Relaxed surfaces of LuMoO4F (P21/c)

Miller indices refer to the conventional cell with roughly a = 5.1 Å, b = 12.2 Å, c = 6.6 Å, beta = 112.8°. A slab's termination, or an adsorbate's site, needn't be the most stable one. Unless it was free, the lattice is the bulk crystal's, which may come from another functional.

A (010) slab (4 F, 4 Lu, 4 Mo and 16 O atoms), relaxed in r2SCAN:
28
Lattice="5.1397 0 0 2.5257 6.0233 0 0 0 28.0805" pbc="T T F"
O 2.974 1.227 7.703
O 3.92 5.433 9.078
Mo 2.536 0.74 9.248
F 4.188 2.814 9.868
O 4 0.107 10.175
O 1.692 2.115 10.16
Lu 2.649 4.213 10.499
Lu 5.099 1.792 11.588
O 3.643 5.81 11.789
O 6.019 3.981 11.917
F 3.57 3.262 12.257
Mo 5.078 5.259 12.773
O 3.605 0.6 12.88
O 0.853 1.8 13.67
O 4.686 4.811 14.411
O 2.298 3.612 15.201
Mo 1.245 2.247 15.308
F 4.877 0.251 15.823
O 2.187 0.969 16.164
O 4.95 2.799 16.292
Lu 3.792 4.804 16.492
Lu 3.956 1.201 17.582
O 2.693 3.118 17.905
O 5.525 5.127 17.92
F 2.881 5.826 18.212
Mo 6.369 3.751 18.832
O 5.227 2.422 19.003
O 6.807 4.238 20.378

A (10-2) slab (16 F, 16 Lu, 16 Mo and 64 O atoms), relaxed in r2SCAN:
112
Lattice="9.7488 0 0 0 12.1323 0 0 0 29.0487" pbc="T T F"
O 8.23 7.049 7.835
O 3.356 11.149 7.835
F 6.903 0.356 8.742
F 2.029 5.71 8.742
O 0.491 1.01 9.018
O 5.366 5.056 9.018
O 3.139 8.61 9.074
O 8.013 9.589 9.074
Mo 7.593 7.867 9.19
Mo 2.719 10.332 9.19
O 5.842 7.656 9.311
O 0.967 10.542 9.311
O 3.211 1.681 9.601
O 8.086 4.385 9.601
Lu 3.815 6.637 9.675
Lu 8.689 11.561 9.675
Lu 5.153 0.613 9.992
Lu 0.278 5.453 9.992
Mo 1.55 1.766 10.181
Mo 6.424 4.3 10.181
O 5.935 2.613 10.361
O 1.06 3.453 10.361
O 8.449 6.989 10.569
O 3.575 11.21 10.569
O 1.677 6.994 10.887
O 6.551 11.204 10.887
F 8.55 1.17 11.043
F 3.676 4.896 11.043
F 4.214 7.262 11.682
F 9.088 10.936 11.682
O 1.459 0.849 11.75
O 6.333 5.218 11.75
O 4.773 0.836 12.18
O 9.647 5.23 12.18
O 7.119 8.699 12.273
O 2.244 9.5 12.273
Mo 1.671 7.857 12.452
Mo 6.546 10.342 12.452
Lu 7.852 6.661 12.777
Lu 2.977 11.538 12.777
O 0.012 7.928 12.93
O 4.886 10.27 12.93
Lu 9.129 0.617 13.043
Lu 4.255 5.449 13.043
O 7.178 1.888 13.191
O 2.303 4.178 13.191
Mo 5.507 1.751 13.571
Mo 0.633 4.315 13.571
O 0.063 2.665 13.683
O 4.937 3.401 13.683
O 2.544 6.857 13.687
O 7.418 11.341 13.687
O 5.807 6.847 13.94
O 0.932 11.351 13.94
F 3.172 1.197 14.132
F 8.046 4.869 14.132
F 8.119 7.263 14.917
F 3.245 10.935 14.917
O 5.484 0.781 15.108
O 0.61 5.285 15.108
O 8.747 0.791 15.362
O 3.873 5.275 15.362
O 1.479 8.732 15.366
O 6.354 9.467 15.366
Mo 5.783 7.817 15.478
Mo 0.909 10.381 15.478
O 4.113 7.954 15.858
O 8.988 10.244 15.858
Lu 2.161 6.684 16.006
Lu 7.036 11.515 16.006
O 1.53 1.862 16.118
O 6.404 4.204 16.118
Lu 3.439 0.594 16.272
Lu 8.314 5.472 16.272
Mo 9.619 1.79 16.596
Mo 4.745 4.276 16.596
O 4.172 2.632 16.776
O 9.046 3.434 16.776
O 6.518 6.902 16.869
O 1.644 11.296 16.869
O 0.083 6.915 17.298
O 4.957 11.284 17.298
F 7.077 1.196 17.366
F 2.202 4.87 17.366
F 2.741 7.236 18.006
F 7.615 10.962 18.006
O 9.614 0.928 18.162
O 4.739 5.138 18.162
O 2.842 0.923 18.48
O 7.716 5.143 18.48
O 5.356 8.68 18.688
O 0.482 9.519 18.688
Mo 9.741 7.832 18.868
Mo 4.867 10.366 18.868
Lu 6.138 6.679 19.057
Lu 1.264 11.519 19.057
Lu 7.476 0.571 19.374
Lu 2.602 5.495 19.374
O 8.08 7.747 19.448
O 3.205 10.451 19.448
O 5.449 1.59 19.738
O 0.575 4.476 19.738
Mo 3.698 1.801 19.859
Mo 8.572 4.266 19.859
O 8.152 2.544 19.975
O 3.278 3.523 19.975
O 1.051 7.076 20.031
O 5.925 11.122 20.031
F 4.388 6.423 20.307
F 9.262 11.776 20.307
O 3.061 0.983 21.214
O 7.935 5.083 21.214

A (001) slab (8 F, 8 Lu, 8 Mo and 32 O atoms), relaxed in r2SCAN:
56
Lattice="5.1397 0 0 0 12.1323 0 0 0 28.4552" pbc="T T F"
O 3.083 4.687 7.494
F 1.117 0.174 7.969
O 0.316 5.673 8.556
Mo 4.074 4.571 8.845
O 4.444 2.836 9.094
O 3.511 11.278 9.255
Lu 5.096 0.774 9.433
O 2.078 8.73 9.793
Lu 1.375 6.658 10.142
O 3.101 5.334 10.231
Mo 2.51 10.368 10.37
O 1.599 1.883 10.583
O 1.023 11.321 10.812
F 0.441 4.89 11.125
F 4.865 7.298 11.362
O 4.057 0.86 11.484
O 3.475 10.249 11.812
Mo 2.588 1.775 12
O 2.204 6.955 12.246
Lu 3.931 5.445 12.404
O 2.957 3.419 12.471
O 0.787 9.47 12.988
Lu 5.035 11.512 12.972
O 1.652 0.827 13.219
Mo 1.215 7.847 13.475
O 0.255 4.13 13.628
F 4.114 1.195 14.012
O 4.935 6.839 13.98
F 3.552 10.937 14.443
O 2.73 5.293 14.476
O 2.271 8.002 14.827
Mo 1.311 4.285 14.98
O 0.873 11.305 15.236
Lu 2.63 0.62 15.483
O 1.738 2.662 15.467
O 4.709 8.713 15.984
Lu 3.735 6.687 16.051
O 0.322 5.178 16.209
Mo 5.077 10.357 16.455
O 4.19 1.883 16.643
O 3.609 11.272 16.971
F 2.8 4.834 17.093
F 2.085 7.243 17.33
O 1.502 0.811 17.643
O 0.927 10.249 17.873
Mo 0.016 1.764 18.086
O 4.565 6.798 18.224
Lu 1.151 5.474 18.313
O 0.448 3.403 18.662
Lu 2.57 11.358 19.022
O 4.154 0.854 19.201
O 3.222 9.297 19.361
Mo 3.591 7.562 19.61
O 2.21 6.46 19.899
F 1.409 11.958 20.486
O 4.583 7.445 20.961

A (100) slab (12 F, 12 Lu, 12 Mo and 48 O atoms), relaxed in r2SCAN:
84
Lattice="6.5661 0 0 0 12.1323 0 0 0 31.6534" pbc="T T F"
O 4.337 7.773 7.549
O 1.054 10.425 7.549
O 0.073 6.905 8.897
O 3.356 11.294 8.897
Mo 5.059 7.702 9.065
Mo 1.776 10.497 9.065
O 2.002 8.83 9.67
O 5.285 9.368 9.67
O 3.949 6.633 10.147
O 0.666 11.565 10.147
Lu 1.607 6.872 10.482
Lu 4.89 11.326 10.482
F 3.566 1.15 10.863
F 0.283 4.916 10.863
F 6.305 7.286 11.53
F 3.022 10.913 11.53
Lu 1.703 0.514 11.819
Lu 4.986 5.552 11.819
O 5.915 0.746 11.995
O 2.632 5.32 11.995
O 1.331 2.679 12.372
O 4.614 3.387 12.372
O 2.175 8.005 12.379
O 5.458 10.193 12.379
Mo 4.845 1.765 13.025
Mo 1.562 4.301 13.025
O 3.333 0.865 13.476
O 0.05 5.201 13.476
O 4.495 6.909 13.525
O 1.212 11.289 13.525
Mo 2.976 7.83 13.893
Mo 6.259 10.368 13.893
O 5.69 1.904 14.527
O 2.407 4.162 14.527
O 6.531 8.742 14.456
O 3.248 9.457 14.456
O 1.873 6.855 14.95
O 5.156 11.343 14.95
Lu 6.137 6.675 15.194
Lu 2.854 11.524 15.194
F 1.559 1.199 15.616
F 4.842 4.867 15.616
F 4.198 7.265 16.038
F 0.915 10.933 16.038
Lu 6.186 0.608 16.46
Lu 2.903 5.458 16.46
O 3.883 0.789 16.704
O 0.6 5.277 16.704
O 0.067 7.97 17.126
O 3.35 10.228 17.126
O 5.792 2.676 17.198
O 2.509 3.39 17.198
Mo 2.78 1.764 17.76
Mo 6.063 4.302 17.76
O 1.262 0.843 18.129
O 4.545 5.223 18.129
O 2.424 6.932 18.178
O 5.707 11.267 18.178
Mo 0.912 7.832 18.628
Mo 4.195 10.367 18.628
O 3.582 1.939 19.274
O 0.299 4.127 19.274
O 4.426 8.746 19.282
O 1.143 9.453 19.282
O 6.408 6.812 19.659
O 3.125 11.386 19.659
Lu 4.054 6.58 19.834
Lu 0.771 11.618 19.834
F 6.018 1.219 20.124
F 2.735 4.847 20.124
F 2.191 7.216 20.79
F 5.474 10.982 20.79
Lu 4.15 0.806 21.172
Lu 0.867 5.26 21.172
O 1.808 0.567 21.507
O 5.091 5.499 21.507
O 3.755 2.764 21.983
O 0.472 3.302 21.983
Mo 0.698 1.636 22.588
Mo 3.981 4.431 22.588
O 5.684 0.838 22.757
O 2.401 5.228 22.757
O 1.42 1.707 24.104
O 4.703 4.359 24.104
